Relaxed crystal structures

La2AlO4 (P63/mmc), relaxed in r2SCAN:
{"group": "P6_3/mmc", "cell": {"a": 3.644, "c": 17.746}, "sites": [["La", "4f", "1/3", "2/3", 0.5862], ["Al", "2c", "1/3", "2/3", 0.25], ["O", "2a", 0, 0, 0], ["O", "2d", "1/3", "2/3", 0.75], ["O", "4f", "1/3", "2/3", 0.1501]]}

La2AlO4 (I4/mmm), relaxed in r2SCAN:
{"group": "I4/mmm", "cell": {"a": 3.745, "c": 139.931}, "sites": [["Al", "2a", 0, 0, 0], ["Al", "4e", 0, 0, 0.0273], ["Al", "4e", 0, 0, 0.0546], ["Al", "4e", 0, 0, 0.0819], ["Al", "4e", 0, 0, 0.1092], ["Al", "4e", 0, 0, 0.1366], ["O", "4c", 0, 0.5, 0], ["O", "8g", 0, 0.5, 0.0273], ["O", "8g", 0, 0.5, 0.0546], ["O", "8g", 0, 0.5, 0.0819], ["O", "8g", 0, 0.5, 0.1092], ["O", "8g", 0, 0.5, 0.1365], ["O", "4e", 0, 0, 0.0136], ["O", "4e", 0, 0, 0.0409], ["O", "4e", 0, 0, 0.0682], ["O", "4e", 0, 0, 0.0955], ["O", "4e", 0, 0, 0.1229], ["La", "4e", 0, 0, 0.4863], ["La", "4e", 0, 0, 0.4591], ["La", "4e", 0, 0, 0.4318], ["La", "4e", 0, 0, 0.4045], ["La", "4e", 0, 0, 0.3772], ["La", "4e", 0, 0, 0.3501], ["O", "4e", 0, 0, 0.1507], ["La", "4e", 0, 0, 0.1689], ["O", "4e", 0, 0, 0.3327], ["O", "4e", 0, 0, 0.1871], ["La", "4e", 0, 0, 0.314], ["La", "4e", 0, 0, 0.2048], ["O", "4e", 0, 0, 0.2957], ["O", "4e", 0, 0, 0.2227], ["La", "4e", 0, 0, 0.2771], ["La", "4e", 0, 0, 0.2406], ["O", "4e", 0, 0, 0.2587]]}

La2AlO4 (P21/c), relaxed in r2SCAN:
{"group": "P2_1/c", "cell": {"a": 7.774, "b": 11.134, "c": 11.373, "beta": 109.91}, "sites": [["La", "4e", 0.5302, 0.0867, 0.8098], ["La", "4e", 0.0313, 0.0845, 0.8127], ["La", "4e", 0.3304, 0.1203, 0.415], ["La", "4e", 0.8354, 0.1244, 0.4178], ["Al", "4e", 0.2574, 0.1966, 0.1272], ["Al", "4e", 0.6202, 0.1962, 0.1259], ["O", "4e", 0.7586, 0.213, 0.7527], ["O", "4e", 0.2466, 0.2141, 0.7555], ["O", "4e", 0.2092, 0.049, 0.1693], ["O", "4e", 0.1058, 0.2426, 0.9794], ["O", "4e", 0.6219, 0.2416, 0.9769], ["O", "4e", 0.7099, 0.0487, 0.1688], ["O", "4e", 0.0711, 0.9936, 0.3918], ["O", "4e", 0.571, -0.0052, 0.3929]]}

La2AlO4 (P21/c), relaxed in r2SCAN:
{"group": "P2_1/n", "cell": {"a": 5.803, "b": 7.187, "c": 9.879, "beta": 93.97}, "sites": [["La", "4e", 0.2592, 0.3472, 0.5742], ["La", "4e", 0.299, 0.0003, 0.2974], ["Al", "4e", 0.2435, 0.7938, 0.5937], ["O", "4e", 0.2833, 0.0268, 0.5452], ["O", "4e", 0.1613, 0.6693, 0.4375], ["O", "4e", 0.505, 0.6635, 0.6356], ["O", "4e", 0.014, 0.7622, 0.7007]]}

La2AlO4 (P-1), relaxed in r2SCAN:
{"group": "P-1", "cell": {"a": 6.147, "b": 7.793, "c": 9.676, "alpha": 89.99, "beta": 81.34, "gamma": 90.04}, "sites": [["La", "2i", 0.2503, 0.124, 0.9664], ["La", "2i", 0.2502, 0.6261, 0.9617], ["La", "2i", 0.8271, 0.1236, 0.3729], ["La", "2i", 0.8224, 0.6267, 0.3733], ["Al", "2i", 0.3354, 0.4457, 0.2779], ["Al", "2i", 0.3359, 0.8042, 0.2777], ["O", "2i", 0.0887, 0.3745, 0.8711], ["O", "2i", 0.0891, 0.8754, 0.8714], ["O", "2i", 0.3565, 0.3722, 0.1014], ["O", "2i", 0.3572, 0.8776, 0.1012], ["O", "2i", 0.0939, 0.3661, 0.3848], ["O", "2i", 0.0933, 0.884, 0.3822], ["O", "2i", 0.5935, 0.3746, 0.3277], ["O", "2i", 0.5918, 0.8756, 0.3299]]}

La4Al2O9 (P21/c), no spin, relaxed in r2SCAN:
{"group": "P2_1/c", "cell": {"a": 7.946, "b": 11.087, "c": 11.449, "beta": 109.82}, "sites": [["La", "4e", 0.5246, 0.0943, 0.7922], ["La", "4e", 0.0279, 0.0811, 0.812], ["La", "4e", 0.3333, 0.1256, 0.4263], ["La", "4e", 0.8369, 0.1262, 0.4173], ["Al", "4e", 0.2279, 0.1957, 0.1311], ["Al", "4e", 0.6503, 0.1937, 0.1229], ["O", "4e", 0.781, 0.2156, 0.7471], ["O", "4e", 0.2306, 0.2172, 0.7612], ["O", "4e", 0.221, 0.0443, 0.1732], ["O", "4e", 0.0854, 0.2337, 0.9828], ["O", "4e", 0.4367, 0.2392, 0.1221], ["O", "4e", 0.6374, 0.2284, 0.9708], ["O", "4e", 0.7029, 0.0445, 0.1748], ["O", "4e", 0.0748, 1, 0.3936], ["O", "4e", 0.5703, 0.0079, 0.3981]]}

La2AlO4 (P21/c), relaxed in r2SCAN:
{"group": "P2_1/c", "cell": {"a": 7.775, "b": 10.693, "c": 11.133, "beta": 90.03}, "sites": [["La", "4e", 0.1233, 0.0815, 0.1244], ["La", "4e", 0.124, 0.687, 0.0844], ["La", "4e", 0.373, 0.5858, 0.3797], ["La", "4e", 0.374, 0.1905, 0.4133], ["Al", "4e", 0.1937, 0.1268, 0.6964], ["Al", "4e", 0.4432, 0.6262, 0.8035], ["O", "4e", 0.1169, 0.5213, 0.2426], ["O", "4e", 0.1183, 0.2464, 0.2868], ["O", "4e", 0.1246, 0.1683, 0.5488], ["O", "4e", 0.1251, 0.6084, 0.5064], ["O", "4e", 0.3663, 0.0224, 0.2584], ["O", "4e", 0.3685, 0.7455, 0.2138], ["O", "4e", 0.3751, 0.1069, 0.9947], ["O", "4e", 0.3746, 0.6699, 0.951]]}
